Relaxed structures from a DFT study of Pt at the coincidence interface of Cu(111) with Ru(0001)

They can include metastable forms and reference structures, such as a clean host or a free molecule. Learned potentials proposed many of the starting structures, and made any amorphous part.

A periodic cell (Cu90PtRu48), relaxed in r2SCAN with the first 25 atoms held:
139
Lattice="8.8487 2.1895 0 -6.3205 6.5684 0 0 0 23.3596" pbc="T T T"
Ru 1.865 1.82 19.224
Ru -0.64 2.51 19.224
Ru 6.286 2.876 19.211
Ru 3.736 3.631 19.201
Ru 1.248 4.398 19.211
Ru -1.245 5.075 19.206
Ru 5.706 5.415 19.201
Ru -3.764 5.81 19.211
Ru 3.176 6.228 19.201
Ru -6.305 6.564 19.224
Ru 0.625 6.946 19.206
Ru -1.931 7.631 19.206
Cu 0.414 1.442 21.442
Cu 3.009 1.428 21.478
Cu 5.542 1.465 21.459
Cu 1.751 3.516 21.503
Cu -0.872 3.696 21.478
Cu 6.797 3.752 21.503
Cu 0.398 5.747 21.459
Cu -4.779 5.815 21.503
Cu -2.171 5.871 21.459
Cu 1.633 7.959 21.478
Cu 4.341 3.645 21.597
Cu -3.459 3.742 21.597
Cu 2.886 5.696 21.597
Cu 1.697 0.738 0.172
Cu -2.106 2.924 0.218
Cu 0.408 2.898 0.174
Cu 2.977 2.902 0.218
Cu 5.539 2.896 0.227
Cu 8.033 2.891 0.172
Cu -3.38 5.143 0.23
Cu -0.863 5.103 0.189
Cu 1.657 5.054 0.232
Cu -2.077 7.303 0.186
Cu 0.436 7.256 0.188
Cu 2.944 7.267 0.218
Cu 4.221 5.094 0.275
Cu -0.821 2.166 2.253
Cu 1.703 2.184 2.254
Cu 4.249 2.181 2.264
Cu 6.786 2.163 2.257
Cu -2.091 4.368 2.269
Cu 0.423 4.355 2.266
Cu 2.964 4.361 2.288
Cu 5.508 4.359 2.286
Cu 1.71 6.544 2.269
Cu -5.862 6.558 2.251
Cu -3.342 6.578 2.259
Cu -0.816 6.554 2.252
Cu 4.239 6.563 2.287
Cu 0.465 1.45 4.321
Cu 5.526 1.446 4.309
Cu 2.99 1.458 4.316
Cu -3.33 3.631 4.335
Cu -0.81 3.626 4.329
Cu 1.714 3.639 4.332
Cu 4.25 3.634 4.331
Cu 6.789 3.628 4.326
Cu -4.584 5.835 4.322
Cu -2.064 5.827 4.312
Cu 0.459 5.822 4.32
Cu 2.99 5.826 4.334
Cu 1.74 8.016 4.314
Cu 1.751 0.73 6.384
Cu -2.054 2.888 6.398
Cu 0.469 2.907 6.403
Cu 2.99 2.916 6.385
Cu 5.533 2.905 6.372
Cu 8.077 2.909 6.388
Cu -3.302 5.089 6.375
Cu -0.788 5.087 6.373
Cu 1.738 5.103 6.391
Cu 4.267 5.087 6.391
Cu -2.045 7.291 6.355
Cu 0.495 7.293 6.357
Cu 3.025 7.294 6.376
Cu 4.256 2.192 8.401
Cu 6.811 2.192 8.416
Cu -2.021 4.326 8.444
Cu -3.265 6.548 8.403
Cu 4.305 6.523 8.424
Cu -5.813 6.576 8.447
Cu -0.748 6.56 8.377
Cu 1.79 6.59 8.421
Cu -0.774 2.169 8.491
Cu 1.741 2.192 8.472
Cu 5.531 4.348 8.466
Cu 0.499 4.381 8.458
Cu 3.006 4.379 8.466
Cu 5.489 1.461 10.395
Cu -1.872 5.752 10.443
Cu 0.587 5.947 10.445
Cu 3.037 1.408 10.475
Cu 6.753 3.657 10.545
Pt -4.486 5.782 10.545
Cu 1.703 8.14 10.51
Cu 0.499 1.477 10.59
Cu -3.225 3.559 10.578
Cu -0.638 3.647 10.551
Cu 4.223 3.605 10.554
Cu 1.801 3.666 10.559
Cu 3.032 5.844 10.561
Ru 3.381 2.196 12.829
Ru 0.816 2.885 12.819
Ru 7.81 3.243 12.818
Ru -1.716 3.624 12.835
Ru 5.29 4.003 12.83
Ru 2.726 4.685 12.831
Ru 0.169 5.409 12.828
Ru -2.366 6.205 12.835
Ru 4.605 6.543 12.846
Ru 2.104 7.235 12.826
Ru -0.399 8.001 12.832
Ru 1.448 0.368 12.856
Ru 1.889 1.814 14.95
Ru -0.647 2.529 14.946
Ru 6.312 2.894 14.936
Ru 1.254 4.357 14.939
Ru -1.284 5.084 14.92
Ru 0.627 6.904 14.916
Ru -1.904 7.646 14.912
Ru 2.52 8.729 14.945
Ru 3.786 3.633 14.955
Ru 5.676 5.445 14.967
Ru -3.805 5.814 14.955
Ru 3.156 6.172 14.957
Ru 3.364 2.167 17.102
Ru 0.831 2.904 17.099
Ru 7.785 3.257 17.1
Ru -1.689 3.628 17.103
Ru 5.256 3.983 17.116
Ru 2.725 4.73 17.115
Ru 0.197 5.46 17.075
Ru -2.316 6.186 17.081
Ru 4.636 6.547 17.121
Ru -4.848 6.915 17.104
Ru 2.096 7.278 17.103
Ru -0.432 7.999 17.078

A periodic cell (Cu90PtRu48), relaxed in r2SCAN with the first 25 atoms held:
139
Lattice="8.8487 2.1895 0 -6.3205 6.5684 0 0 0 23.3596" pbc="T T T"
Ru 1.865 1.82 19.224
Ru -0.64 2.51 19.224
Ru 6.286 2.876 19.211
Ru 3.736 3.631 19.201
Ru 1.248 4.398 19.211
Ru -1.245 5.075 19.206
Ru 5.706 5.415 19.201
Ru -3.764 5.81 19.211
Ru 3.176 6.228 19.201
Ru -6.305 6.564 19.224
Ru 0.625 6.946 19.206
Ru -1.931 7.631 19.206
Cu 0.414 1.442 21.442
Cu 3.009 1.428 21.478
Cu 5.542 1.465 21.459
Cu 1.751 3.516 21.503
Cu -0.872 3.696 21.478
Cu 6.797 3.752 21.503
Cu 0.398 5.747 21.459
Cu -4.779 5.815 21.503
Cu -2.171 5.871 21.459
Cu 1.633 7.959 21.478
Cu 4.341 3.645 21.597
Cu -3.459 3.742 21.597
Cu 2.886 5.696 21.597
Cu 1.682 0.74 0.173
Cu -2.121 2.926 0.218
Cu 0.393 2.899 0.173
Cu 2.963 2.905 0.218
Cu 5.524 2.897 0.23
Cu 8.017 2.893 0.173
Cu -3.395 5.147 0.229
Cu -0.879 5.105 0.187
Cu 1.643 5.057 0.23
Cu -2.093 7.307 0.188
Cu 0.42 7.257 0.187
Cu 2.93 7.27 0.217
Cu 4.207 5.096 0.277
Cu -0.85 2.17 2.254
Cu 1.674 2.188 2.253
Cu 4.218 2.188 2.266
Cu 6.758 2.166 2.259
Cu -2.121 4.374 2.269
Cu 0.394 4.359 2.26
Cu 2.934 4.367 2.286
Cu 5.48 4.364 2.287
Cu 1.682 6.549 2.266
Cu -5.891 6.562 2.251
Cu -3.371 6.584 2.261
Cu -0.848 6.558 2.252
Cu 4.211 6.568 2.288
Cu 0.423 1.452 4.32
Cu 2.947 1.467 4.32
Cu 5.481 1.454 4.308
Cu -3.371 3.64 4.339
Cu -0.852 3.633 4.324
Cu 1.671 3.644 4.327
Cu 4.207 3.648 4.333
Cu 6.746 3.632 4.325
Cu -4.625 5.843 4.325
Cu -2.109 5.835 4.317
Cu 0.417 5.828 4.311
Cu 2.95 5.835 4.333
Cu 1.699 8.02 4.316
Cu 1.698 0.737 6.391
Cu -2.107 2.893 6.393
Cu 0.415 2.907 6.391
Cu 2.933 2.932 6.386
Cu 5.465 2.918 6.371
Cu 8.019 2.91 6.386
Cu -3.358 5.101 6.387
Cu -0.841 5.096 6.365
Cu 1.686 5.114 6.381
Cu 4.212 5.108 6.402
Cu -2.105 7.305 6.361
Cu 0.431 7.298 6.351
Cu 2.976 7.303 6.381
Cu 4.168 2.204 8.42
Cu 6.701 2.211 8.39
Cu -2.081 4.33 8.434
Cu 0.439 4.373 8.424
Cu -3.344 6.551 8.431
Cu -0.835 6.565 8.373
Cu 1.722 6.594 8.404
Cu -0.836 2.167 8.479
Cu 1.683 2.201 8.474
Cu 2.946 4.405 8.47
Cu 5.457 4.371 8.468
Cu -5.851 6.582 8.45
Cu 4.248 6.561 8.469
Cu 5.349 1.456 10.425
Cu -2.013 5.746 10.426
Cu 0.469 5.88 10.403
Cu 2.919 1.345 10.513
Cu -0.701 3.664 10.526
Cu 6.676 3.74 10.547
Cu -4.559 5.776 10.544
Pt 1.623 8.14 10.527
Cu 0.471 1.503 10.588
Cu -3.308 3.627 10.57
Cu 4.153 3.634 10.565
Cu 1.746 3.683 10.554
Cu 2.991 5.884 10.575
Ru 1.471 0.365 12.814
Ru 3.398 2.189 12.824
Ru 0.824 2.886 12.817
Ru 7.814 3.241 12.811
Ru -1.719 3.624 12.826
Ru 5.287 4.003 12.83
Ru 2.737 4.687 12.837
Ru 0.185 5.411 12.831
Ru -2.346 6.211 12.833
Ru 4.606 6.555 12.838
Ru -0.376 7.998 12.841
Ru 2.114 7.231 12.879
Ru 1.893 1.807 14.935
Ru -0.639 2.532 14.942
Ru 6.318 2.899 14.934
Ru 1.262 4.355 14.942
Ru -1.277 5.084 14.916
Ru -3.799 5.816 14.938
Ru 0.633 6.899 14.933
Ru -1.899 7.645 14.92
Ru 2.53 8.731 14.948
Ru 3.791 3.629 14.96
Ru 5.679 5.447 14.959
Ru 3.169 6.167 14.979
Ru 3.365 2.165 17.099
Ru 0.835 2.902 17.1
Ru 7.788 3.259 17.099
Ru -1.687 3.627 17.099
Ru 5.259 3.984 17.117
Ru 2.728 4.728 17.119
Ru 0.199 5.457 17.079
Ru -2.314 6.184 17.078
Ru 4.642 6.549 17.121
Ru -4.843 6.915 17.101
Ru 2.101 7.279 17.103
Ru -0.43 8.001 17.079

A periodic cell (Cu90PtRu48), relaxed in r2SCAN with the first 25 atoms held:
139
Lattice="8.8487 2.1895 0 -6.3205 6.5684 0 0 0 23.3596" pbc="T T T"
Ru 1.865 1.82 19.224
Ru -0.64 2.51 19.224
Ru 6.286 2.876 19.211
Ru 3.736 3.631 19.201
Ru 1.248 4.398 19.211
Ru -1.245 5.075 19.206
Ru 5.706 5.415 19.201
Ru -3.764 5.81 19.211
Ru 3.176 6.228 19.201
Ru -6.305 6.564 19.224
Ru 0.625 6.946 19.206
Ru -1.931 7.631 19.206
Cu 0.414 1.442 21.442
Cu 3.009 1.428 21.478
Cu 5.542 1.465 21.459
Cu 1.751 3.516 21.503
Cu -0.872 3.696 21.478
Cu 6.797 3.752 21.503
Cu 0.398 5.747 21.459
Cu -4.779 5.815 21.503
Cu -2.171 5.871 21.459
Cu 1.633 7.959 21.478
Cu 4.341 3.645 21.597
Cu -3.459 3.742 21.597
Cu 2.886 5.696 21.597
Cu 1.693 0.735 0.172
Cu -2.11 2.921 0.218
Cu 0.403 2.894 0.174
Cu 2.973 2.899 0.218
Cu 5.535 2.892 0.229
Cu 8.028 2.887 0.172
Cu -3.385 5.141 0.23
Cu -0.867 5.099 0.188
Cu 1.654 5.051 0.232
Cu -2.082 7.301 0.187
Cu 0.432 7.251 0.187
Cu 2.941 7.264 0.219
Cu 4.217 5.091 0.276
Cu -0.83 2.158 2.254
Cu 1.695 2.178 2.253
Cu 4.24 2.177 2.267
Cu 6.78 2.154 2.258
Cu 0.416 4.348 2.264
Cu -2.101 4.363 2.267
Cu 2.957 4.356 2.291
Cu 5.5 4.352 2.286
Cu -0.825 6.547 2.251
Cu 1.704 6.537 2.268
Cu -5.87 6.553 2.252
Cu -3.35 6.574 2.261
Cu 4.231 6.557 2.289
Cu 0.455 1.44 4.323
Cu 5.513 1.436 4.308
Cu 2.977 1.452 4.319
Cu -3.342 3.623 4.335
Cu -0.822 3.617 4.321
Cu 1.703 3.63 4.333
Cu 4.241 3.629 4.338
Cu 6.776 3.613 4.324
Cu -4.596 5.828 4.325
Cu -2.077 5.819 4.313
Cu 0.449 5.812 4.314
Cu 2.98 5.819 4.34
Cu 1.732 8.004 4.316
Cu 1.738 0.719 6.395
Cu -2.07 2.863 6.383
Cu 0.451 2.897 6.397
Cu 2.974 2.911 6.391
Cu 5.513 2.886 6.378
Cu 8.065 2.891 6.382
Cu -3.321 5.078 6.378
Cu -0.802 5.076 6.364
Cu 1.724 5.095 6.391
Cu 4.253 5.084 6.404
Cu -2.067 7.281 6.357
Cu 0.48 7.28 6.354
Cu 3.018 7.286 6.387
Cu 4.216 2.177 8.415
Cu 6.798 2.178 8.413
Cu -2.044 4.275 8.397
Cu -3.309 6.527 8.422
Cu -0.758 6.561 8.357
Cu 1.786 6.586 8.423
Cu -0.788 2.136 8.476
Cu 1.717 2.184 8.475
Cu 5.503 4.322 8.465
Cu 0.48 4.369 8.45
Cu 2.988 4.381 8.477
Cu 4.292 6.531 8.466
Cu -5.816 6.554 8.469
Cu 5.465 1.482 10.396
Cu 0.611 5.93 10.447
Cu 2.944 1.349 10.502
Cu -0.636 3.559 10.536
Cu 6.727 3.638 10.54
Pt -1.927 5.716 10.479
Cu -4.581 5.763 10.544
Cu 1.697 8.129 10.509
Cu 0.485 1.424 10.587
Cu -3.298 3.546 10.573
Cu 4.193 3.596 10.561
Cu 1.791 3.651 10.555
Cu 3.036 5.882 10.572
Ru 3.388 2.192 12.829
Ru 0.823 2.878 12.811
Ru 7.817 3.247 12.808
Ru -1.719 3.639 12.825
Ru 5.292 4.002 12.824
Ru 2.729 4.691 12.825
Ru 0.172 5.411 12.838
Ru 4.605 6.562 12.831
Ru -4.851 6.929 12.818
Ru 2.104 7.236 12.819
Ru -0.399 8.003 12.84
Ru -2.355 6.214 12.913
Ru 1.889 1.808 14.943
Ru -0.643 2.531 14.935
Ru 6.315 2.9 14.932
Ru 1.258 4.353 14.933
Ru -1.279 5.083 14.941
Ru 0.632 6.905 14.918
Ru -1.902 7.659 14.939
Ru 2.522 8.729 14.938
Ru 3.787 3.637 14.951
Ru 5.674 5.448 14.954
Ru -3.811 5.815 14.963
Ru 3.157 6.177 14.955
Ru 3.361 2.17 17.101
Ru 0.832 2.904 17.099
Ru 7.786 3.259 17.097
Ru -1.69 3.625 17.101
Ru 5.256 3.985 17.115
Ru 2.726 4.731 17.115
Ru 0.201 5.459 17.078
Ru -2.317 6.186 17.086
Ru 4.636 6.545 17.121
Ru -4.85 6.916 17.102
Ru 2.098 7.28 17.098
Ru -0.427 8.001 17.081

A periodic cell (Cu90PtRu48), relaxed in r2SCAN with the first 25 atoms held:
139
Lattice="8.8487 2.1895 0 -6.3205 6.5684 0 0 0 23.3596" pbc="T T T"
Ru 1.865 1.82 19.224
Ru -0.64 2.51 19.224
Ru 6.286 2.876 19.211
Ru 3.736 3.631 19.201
Ru 1.248 4.398 19.211
Ru -1.245 5.075 19.206
Ru 5.706 5.415 19.201
Ru -3.764 5.81 19.211
Ru 3.176 6.228 19.201
Ru -6.305 6.564 19.224
Ru 0.625 6.946 19.206
Ru -1.931 7.631 19.206
Cu 0.414 1.442 21.442
Cu 3.009 1.428 21.478
Cu 5.542 1.465 21.459
Cu 1.751 3.516 21.503
Cu -0.872 3.696 21.478
Cu 6.797 3.752 21.503
Cu 0.398 5.747 21.459
Cu -4.779 5.815 21.503
Cu -2.171 5.871 21.459
Cu 1.633 7.959 21.478
Cu 4.341 3.645 21.597
Cu -3.459 3.742 21.597
Cu 2.886 5.696 21.597
Cu 1.687 0.739 0.172
Cu -2.117 2.923 0.218
Cu 0.397 2.897 0.173
Cu 2.967 2.904 0.218
Cu 5.529 2.896 0.23
Cu 8.023 2.89 0.172
Cu -3.391 5.144 0.23
Cu -0.874 5.103 0.186
Cu 1.649 5.054 0.232
Cu -2.088 7.305 0.185
Cu 0.426 7.255 0.186
Cu 2.936 7.267 0.217
Cu 4.212 5.094 0.279
Cu -0.837 6.555 2.247
Cu -0.843 2.162 2.253
Cu 1.681 2.187 2.253
Cu 4.227 2.185 2.264
Cu 6.768 2.162 2.257
Cu -2.113 4.368 2.265
Cu 0.402 4.355 2.259
Cu 2.946 4.362 2.293
Cu 5.489 4.359 2.292
Cu 1.694 6.545 2.264
Cu -5.878 6.558 2.252
Cu -3.363 6.581 2.258
Cu 4.221 6.564 2.293
Cu 0.435 1.448 4.32
Cu 5.494 1.449 4.302
Cu 2.953 1.466 4.314
Cu -3.357 3.633 4.343
Cu -0.841 3.619 4.315
Cu 1.682 3.643 4.333
Cu 4.222 3.638 4.342
Cu 6.758 3.621 4.332
Cu -4.609 5.838 4.33
Cu -2.097 5.827 4.303
Cu 0.435 5.823 4.303
Cu 2.965 5.831 4.343
Cu 1.72 8.017 4.311
Cu -0.824 5.057 6.326
Cu -2.119 7.308 6.325
Cu 0.48 7.308 6.323
Cu 1.705 0.731 6.395
Cu -2.094 2.876 6.398
Cu 0.432 2.9 6.396
Cu 2.945 2.93 6.395
Cu 5.487 2.903 6.389
Cu 8.041 2.906 6.395
Cu -3.34 5.089 6.389
Cu 1.705 5.11 6.39
Cu 4.232 5.097 6.41
Cu 3.001 7.298 6.395
Cu 4.174 2.216 8.441
Cu 6.777 2.223 8.446
Cu -2.079 4.295 8.448
Cu -3.38 6.54 8.446
Pt -0.812 6.559 8.381
Cu 1.779 6.597 8.445
Cu -0.814 2.16 8.494
Cu 1.693 2.187 8.49
Cu 0.482 4.343 8.453
Cu 2.971 4.395 8.48
Cu 5.482 4.354 8.48
Cu 4.264 6.546 8.479
Cu -5.852 6.57 8.49
Cu 2.913 1.325 10.531
Cu 5.38 1.478 10.467
Cu -0.675 3.647 10.544
Cu -2.009 5.714 10.48
Cu 0.543 5.945 10.483
Cu 1.649 8.146 10.536
Cu 0.449 1.452 10.594
Cu -3.294 3.595 10.581
Cu 4.167 3.625 10.575
Cu 1.764 3.668 10.56
Cu 6.71 3.677 10.558
Cu -4.594 5.765 10.558
Cu 3.005 5.897 10.584
Ru 1.472 0.364 12.815
Ru 3.396 2.189 12.828
Ru 0.821 2.883 12.814
Ru 7.818 3.245 12.815
Ru -1.719 3.633 12.828
Ru 5.296 4.002 12.83
Ru 2.734 4.689 12.83
Ru 4.607 6.559 12.832
Ru 2.108 7.236 12.827
Ru 0.182 5.409 12.851
Ru -2.346 6.216 12.855
Ru -0.382 8.001 12.854
Ru 1.893 1.807 14.939
Ru -0.642 2.53 14.94
Ru 6.318 2.899 14.94
Ru 1.261 4.354 14.941
Ru -1.279 5.083 14.93
Ru -3.801 5.816 14.944
Ru 0.635 6.903 14.931
Ru -1.899 7.65 14.929
Ru 2.528 8.73 14.941
Ru 3.79 3.635 14.957
Ru 5.676 5.448 14.959
Ru 3.162 6.175 14.961
Ru 3.363 2.168 17.101
Ru 0.834 2.903 17.098
Ru 7.788 3.258 17.099
Ru -1.688 3.626 17.101
Ru 5.258 3.985 17.117
Ru 2.728 4.73 17.116
Ru 0.2 5.458 17.079
Ru -2.316 6.185 17.081
Ru 4.638 6.549 17.118
Ru -4.846 6.914 17.1
Ru 2.101 7.28 17.101
Ru -0.429 8 17.081

A periodic cell (Cu90PtRu48), relaxed in r2SCAN with the first 25 atoms held:
139
Lattice="8.8487 2.1895 0 -6.3205 6.5684 0 0 0 23.3596" pbc="T T T"
Ru 1.865 1.82 19.224
Ru -0.64 2.51 19.224
Ru 6.286 2.876 19.211
Ru 3.736 3.631 19.201
Ru 1.248 4.398 19.211
Ru -1.245 5.075 19.206
Ru 5.706 5.415 19.201
Ru -3.764 5.81 19.211
Ru 3.176 6.228 19.201
Ru -6.305 6.564 19.224
Ru 0.625 6.946 19.206
Ru -1.931 7.631 19.206
Cu 0.414 1.442 21.442
Cu 3.009 1.428 21.478
Cu 5.542 1.465 21.459
Cu 1.751 3.516 21.503
Cu -0.872 3.696 21.478
Cu 6.797 3.752 21.503
Cu 0.398 5.747 21.459
Cu -4.779 5.815 21.503
Cu -2.171 5.871 21.459
Cu 1.633 7.959 21.478
Cu 4.341 3.645 21.597
Cu -3.459 3.742 21.597
Cu 2.886 5.696 21.597
Cu 1.687 0.743 0.173
Cu -2.115 2.929 0.219
Cu 0.399 2.902 0.173
Cu 2.97 2.908 0.219
Cu 5.531 2.901 0.232
Cu 8.023 2.896 0.173
Cu -0.872 5.109 0.186
Cu 1.65 5.06 0.231
Cu -3.389 5.151 0.228
Cu -2.086 7.31 0.187
Cu 0.428 7.263 0.189
Cu 2.938 7.273 0.218
Cu 4.215 5.099 0.276
Cu -0.839 2.175 2.253
Cu 1.684 2.194 2.251
Cu 4.231 2.193 2.27
Cu 6.77 2.173 2.266
Cu -2.108 4.382 2.265
Cu 0.407 4.367 2.26
Cu 2.95 4.373 2.286
Cu 5.493 4.37 2.291
Cu -5.88 6.567 2.255
Cu -3.36 6.592 2.26
Cu -0.834 6.568 2.251
Cu 1.696 6.556 2.267
Cu 4.228 6.574 2.286
Cu 0.438 1.46 4.322
Cu 2.96 1.478 4.32
Cu 5.5 1.463 4.318
Cu -0.835 3.643 4.317
Cu 6.765 3.641 4.336
Cu -3.348 3.65 4.338
Cu 1.693 3.655 4.322
Cu 4.23 3.654 4.34
Cu -2.092 5.848 4.311
Cu 0.437 5.842 4.309
Cu 2.978 5.847 4.331
Cu -4.609 5.852 4.324
Cu 1.716 8.027 4.324
Cu -0.838 5.124 6.341
Cu 1.716 0.744 6.391
Cu -2.082 2.903 6.397
Cu 0.437 2.904 6.369
Cu 2.961 2.943 6.388
Cu 5.499 2.922 6.393
Cu 8.04 2.915 6.403
Cu -3.341 5.113 6.381
Cu 1.736 5.142 6.352
Cu 4.251 5.117 6.404
Cu -2.093 7.321 6.362
Cu 0.457 7.314 6.369
Cu 3.001 7.319 6.393
Cu 4.202 2.213 8.428
Cu 6.765 2.215 8.449
Cu -2.103 4.347 8.439
Cu -3.334 6.56 8.437
Cu -0.828 6.629 8.39
Cu 1.77 6.65 8.447
Cu -0.826 2.16 8.502
Cu 1.724 2.177 8.484
Pt 0.463 4.416 8.455
Cu 3.015 4.416 8.48
Cu 5.492 4.37 8.482
Cu -5.839 6.588 8.49
Cu 4.272 6.573 8.478
Cu 5.392 1.499 10.433
Cu -1.974 5.768 10.432
Cu 2.936 1.342 10.52
Cu 0.525 6.039 10.493
Cu 1.678 8.186 10.539
Cu 0.468 1.477 10.598
Cu -3.281 3.625 10.579
Cu 4.177 3.645 10.574
Cu -0.69 3.675 10.59
Cu 1.774 3.693 10.589
Cu 6.71 3.693 10.564
Cu -4.561 5.784 10.553
Cu 3.009 5.924 10.587
Ru 3.39 2.191 12.825
Ru 0.82 2.88 12.827
Ru 7.819 3.243 12.816
Ru -1.723 3.623 12.84
Ru 5.294 3.998 12.834
Ru 2.738 4.691 12.837
Ru 0.182 5.399 12.846
Ru -2.349 6.207 12.836
Ru 4.605 6.554 12.835
Ru -4.851 6.93 12.814
Ru 2.106 7.231 12.824
Ru -0.382 7.994 12.836
Ru 1.893 1.804 14.94
Ru -0.643 2.526 14.945
Ru 6.317 2.895 14.937
Ru 1.262 4.352 14.947
Ru -1.281 5.082 14.925
Ru -3.801 5.814 14.941
Ru 0.633 6.901 14.924
Ru -1.899 7.645 14.915
Ru 2.526 8.727 14.943
Ru 3.789 3.631 14.959
Ru 5.672 5.446 14.966
Ru 3.16 6.175 14.963
Ru 3.364 2.165 17.099
Ru 0.834 2.901 17.099
Ru 7.786 3.255 17.101
Ru -1.689 3.626 17.1
Ru 5.258 3.982 17.117
Ru 2.728 4.729 17.118
Ru 0.198 5.458 17.077
Ru -2.316 6.184 17.08
Ru 4.638 6.548 17.119
Ru -4.846 6.913 17.099
Ru 2.099 7.279 17.1
Ru -0.43 7.999 17.078

A periodic cell (Cu90PtRu48), relaxed in r2SCAN with the first 25 atoms held:
139
Lattice="8.8487 2.1895 0 -6.3205 6.5684 0 0 0 23.3596" pbc="T T T"
Ru 1.865 1.82 19.224
Ru -0.64 2.51 19.224
Ru 6.286 2.876 19.211
Ru 3.736 3.631 19.201
Ru 1.248 4.398 19.211
Ru -1.245 5.075 19.206
Ru 5.706 5.415 19.201
Ru -3.764 5.81 19.211
Ru 3.176 6.228 19.201
Ru -6.305 6.564 19.224
Ru 0.625 6.946 19.206
Ru -1.931 7.631 19.206
Cu 0.414 1.442 21.442
Cu 3.009 1.428 21.478
Cu 5.542 1.465 21.459
Cu 1.751 3.516 21.503
Cu -0.872 3.696 21.478
Cu 6.797 3.752 21.503
Cu 0.398 5.747 21.459
Cu -4.779 5.815 21.503
Cu -2.171 5.871 21.459
Cu 1.633 7.959 21.478
Cu 4.341 3.645 21.597
Cu -3.459 3.742 21.597
Cu 2.886 5.696 21.597
Cu 1.677 0.735 0.174
Cu -2.123 2.921 0.217
Cu 0.389 2.896 0.172
Cu 2.959 2.901 0.217
Cu 5.521 2.892 0.229
Cu 8.014 2.888 0.173
Cu -3.4 5.142 0.229
Cu -0.883 5.101 0.186
Cu 1.64 5.054 0.229
Cu -2.097 7.301 0.187
Cu 0.418 7.253 0.188
Cu 2.926 7.266 0.22
Cu 4.204 5.093 0.277
Cu -0.855 6.55 2.249
Cu -0.855 2.161 2.253
Cu 1.665 2.181 2.251
Cu 4.211 2.178 2.263
Cu 6.752 2.157 2.26
Cu -2.13 4.363 2.266
Cu 0.385 4.355 2.259
Cu 2.929 4.361 2.285
Cu 5.474 4.355 2.285
Cu 1.676 6.541 2.271
Cu -5.9 6.554 2.259
Cu -3.381 6.574 2.26
Cu 4.204 6.56 2.292
Cu 0.414 1.443 4.326
Cu 5.472 1.439 4.306
Cu 2.932 1.452 4.312
Cu -3.382 3.623 4.338
Cu -0.862 3.622 4.318
Cu 1.655 3.64 4.32
Cu 4.199 3.634 4.326
Cu 6.741 3.62 4.325
Cu -4.638 5.83 4.334
Cu -2.121 5.818 4.309
Cu 0.405 5.821 4.316
Cu 2.94 5.824 4.341
Cu 1.688 8.009 4.328
Cu 2.892 2.929 6.348
Cu -2.123 7.259 6.335
Cu 1.677 0.718 6.401
Cu -2.116 2.881 6.389
Cu 0.394 2.899 6.394
Cu 5.482 2.905 6.353
Cu 8.013 2.894 6.402
Cu -3.376 5.075 6.387
Cu -0.855 5.078 6.362
Cu 1.666 5.109 6.387
Cu 4.199 5.09 6.402
Cu 0.422 7.284 6.369
Cu 2.961 7.289 6.401
Pt 4.152 2.179 8.432
Cu -2.096 4.31 8.434
Cu 0.418 4.374 8.443
Cu -3.396 6.49 8.45
Cu -0.837 6.52 8.393
Cu 1.709 6.588 8.437
Cu -0.857 2.151 8.492
Cu 1.609 2.183 8.492
Cu 6.746 2.173 8.454
Cu 2.913 4.422 8.48
Cu 5.473 4.376 8.476
Cu 4.228 6.539 8.48
Cu -5.895 6.551 8.496
Cu -2.031 5.702 10.443
Cu 0.48 5.924 10.438
Cu 5.357 1.404 10.495
Cu -0.71 3.632 10.53
Cu 1.608 8.117 10.543
Cu 2.866 1.302 10.554
Cu 0.406 1.435 10.597
Cu -3.312 3.587 10.578
Cu 4.14 3.626 10.604
Cu 6.675 3.648 10.563
Cu 1.724 3.675 10.557
Cu -4.628 5.745 10.561
Cu 2.958 5.892 10.58
Ru 1.478 0.366 12.81
Ru 3.402 2.189 12.835
Ru 0.823 2.88 12.813
Ru 7.819 3.246 12.818
Ru -1.716 3.633 12.829
Ru 5.297 4.003 12.838
Ru 2.739 4.687 12.83
Ru 0.191 5.412 12.839
Ru -2.337 6.217 12.841
Ru 4.612 6.557 12.832
Ru 2.119 7.238 12.832
Ru -0.37 8.005 12.857
Ru 1.897 1.808 14.939
Ru -0.638 2.531 14.941
Ru 6.322 2.902 14.947
Ru 1.265 4.354 14.939
Ru -1.274 5.085 14.921
Ru -3.796 5.817 14.938
Ru 0.639 6.903 14.929
Ru -1.894 7.649 14.927
Ru 2.531 8.731 14.943
Ru 3.793 3.635 14.961
Ru 5.68 5.449 14.961
Ru 3.165 6.175 14.962
Ru 3.365 2.167 17.099
Ru 0.836 2.903 17.098
Ru 7.791 3.258 17.101
Ru -1.686 3.628 17.099
Ru 5.259 3.985 17.119
Ru 2.729 4.731 17.118
Ru 0.201 5.458 17.078
Ru -2.313 6.184 17.08
Ru 4.64 6.55 17.118
Ru -4.843 6.914 17.099
Ru 2.103 7.28 17.099
Ru -0.427 8 17.081
